Relaxed structures: Ir2In2B

Hydrostatic pressure was applied to Ir2In2B. The atoms and the lattice relaxed at each pressure.

Ir2In2B (Immm), relaxed in r2SCAN+SOC (our DFT code):
{"group": "Immm", "cell": {"a": 3.32, "b": 5.587, "c": 8.589}, "sites": [["B", "2b", 0, 0.5, 0.5], ["In", "4i", 0, 0, 0.2962], ["Ir", "4g", 0, 0.2368, 0]]}

Ir2In2B (Immm), relaxed in HSE12 (our DFT code):
{"group": "Immm", "cell": {"a": 3.282, "b": 5.583, "c": 8.572}, "sites": [["B", "2b", 0, 0.5, 0.5], ["In", "4i", 0, 0, 0.2952], ["Ir", "4g", 0, 0.2367, 0]]}

Ir2In2B (Immm), relaxed in LDA (SIESTA):
{"group": "Immm", "cell": {"a": 3.279, "b": 5.524, "c": 8.515}, "sites": [["B", "2b", 0, 0.5, 0.5], ["In", "4i", 0, 0, 0.293], ["Ir", "4g", 0, 0.2402, 0]]}

Ir2In2B (Immm), at 1.5 GPa, relaxed in r2SCAN (our DFT code):
{"group": "Immm", "cell": {"a": 3.306, "b": 5.584, "c": 8.56}, "sites": [["B", "2b", 0, 0.5, 0.5], ["In", "4i", 0, 0, 0.2957], ["Ir", "4g", 0, 0.2371, 0]]}

Ir2In2B (Immm), at 1.5 GPa, relaxed in PBEsol (our DFT code):
{"group": "Immm", "cell": {"a": 3.289, "b": 5.54, "c": 8.531}, "sites": [["B", "2b", 0, 0.5, 0.5], ["In", "4i", 0, 0, 0.2936], ["Ir", "4g", 0, 0.2396, 0]]}

Ir2In2B (Immm), at 1.5 GPa, relaxed in r2SCAN+SOC (our DFT code):
{"group": "Immm", "cell": {"a": 3.311, "b": 5.571, "c": 8.559}, "sites": [["B", "2b", 0, 0.5, 0.5], ["In", "4i", 0, 0, 0.2956], ["Ir", "4g", 0, 0.2375, 0]]}

Ir2In2B (Immm), at 1.5 GPa, relaxed in HSE06 (our DFT code):
{"group": "Immm", "cell": {"a": 3.281, "b": 5.571, "c": 8.562}, "sites": [["B", "2b", 0, 0.5, 0.5], ["In", "4i", 0, 0, 0.2946], ["Ir", "4g", 0, 0.2375, 0]]}

Ir2In2B (Immm), at 1.5 GPa, relaxed in HSE12 (our DFT code):
{"group": "Immm", "cell": {"a": 3.271, "b": 5.569, "c": 8.549}, "sites": [["B", "2b", 0, 0.5, 0.5], ["In", "4i", 0, 0, 0.2945], ["Ir", "4g", 0, 0.2375, 0]]}

Ir2In2B (Immm), at 1.5 GPa, relaxed in LDA (SIESTA):
{"group": "Immm", "cell": {"a": 3.27, "b": 5.511, "c": 8.491}, "sites": [["B", "2b", 0, 0.5, 0.5], ["In", "4i", 0, 0, 0.2925], ["Ir", "4g", 0, 0.2408, 0]]}

Ir2In2B (Immm), at 3 GPa, relaxed in r2SCAN (our DFT code):
{"group": "Immm", "cell": {"a": 3.297, "b": 5.568, "c": 8.535}, "sites": [["B", "2b", 0, 0.5, 0.5], ["In", "4i", 0, 0, 0.295], ["Ir", "4g", 0, 0.2379, 0]]}

Ir2In2B (Immm), at 3 GPa, relaxed in PBEsol (our DFT code):
{"group": "Immm", "cell": {"a": 3.28, "b": 5.527, "c": 8.504}, "sites": [["B", "2b", 0, 0.5, 0.5], ["In", "4i", 0, 0, 0.2931], ["Ir", "4g", 0, 0.2402, 0]]}

Ir2In2B (Immm), at 3 GPa, relaxed in r2SCAN+SOC (our DFT code):
{"group": "Immm", "cell": {"a": 3.302, "b": 5.556, "c": 8.532}, "sites": [["B", "2b", 0, 0.5, 0.5], ["In", "4i", 0, 0, 0.295], ["Ir", "4g", 0, 0.2382, 0]]}

Ir2In2B (Immm), at 3 GPa, relaxed in HSE06 (our DFT code):
{"group": "Immm", "cell": {"a": 3.271, "b": 5.557, "c": 8.538}, "sites": [["B", "2b", 0, 0.5, 0.5], ["In", "4i", 0, 0, 0.294], ["Ir", "4g", 0, 0.2382, 0]]}

Ir2In2B (Immm), at 3 GPa, relaxed in HSE12 (our DFT code):
{"group": "Immm", "cell": {"a": 3.262, "b": 5.552, "c": 8.527}, "sites": [["B", "2b", 0, 0.5, 0.5], ["In", "4i", 0, 0, 0.2938], ["Ir", "4g", 0, 0.2383, 0]]}

Ir2In2B (Immm), at 3 GPa, relaxed in LDA (SIESTA):
{"group": "Immm", "cell": {"a": 3.261, "b": 5.497, "c": 8.469}, "sites": [["B", "2b", 0, 0.5, 0.5], ["In", "4i", 0, 0, 0.292], ["Ir", "4g", 0, 0.2413, 0]]}

Ir2In2B (Immm), at 4.5 GPa, relaxed in r2SCAN (our DFT code):
{"group": "Immm", "cell": {"a": 3.288, "b": 5.554, "c": 8.509}, "sites": [["B", "2b", 0, 0.5, 0.5], ["In", "4i", 0, 0, 0.2945], ["Ir", "4g", 0, 0.2385, 0]]}

Ir2In2B (Immm), at 4.5 GPa, relaxed in PBEsol (our DFT code):
{"group": "Immm", "cell": {"a": 3.271, "b": 5.514, "c": 8.479}, "sites": [["B", "2b", 0, 0.5, 0.5], ["In", "4i", 0, 0, 0.2926], ["Ir", "4g", 0, 0.2408, 0]]}

Ir2In2B (Immm), at 4.5 GPa, relaxed in r2SCAN+SOC (our DFT code):
{"group": "Immm", "cell": {"a": 3.293, "b": 5.543, "c": 8.507}, "sites": [["B", "2b", 0, 0.5, 0.5], ["In", "4i", 0, 0, 0.2945], ["Ir", "4g", 0, 0.2388, 0]]}

Ir2In2B (Immm), at 4.5 GPa, relaxed in HSE06 (our DFT code):
{"group": "Immm", "cell": {"a": 3.261, "b": 5.544, "c": 8.516}, "sites": [["B", "2b", 0, 0.5, 0.5], ["In", "4i", 0, 0, 0.2934], ["Ir", "4g", 0, 0.2389, 0]]}

Ir2In2B (Immm), at 4.5 GPa, relaxed in HSE12 (our DFT code):
{"group": "Immm", "cell": {"a": 3.251, "b": 5.54, "c": 8.507}, "sites": [["B", "2b", 0, 0.5, 0.5], ["In", "4i", 0, 0, 0.2931], ["Ir", "4g", 0, 0.2391, 0]]}

Ir2In2B (Immm), at 4.5 GPa, relaxed in LDA (SIESTA):
{"group": "Immm", "cell": {"a": 3.253, "b": 5.485, "c": 8.447}, "sites": [["B", "2b", 0, 0.5, 0.5], ["In", "4i", 0, 0, 0.2915], ["Ir", "4g", 0, 0.2419, 0]]}
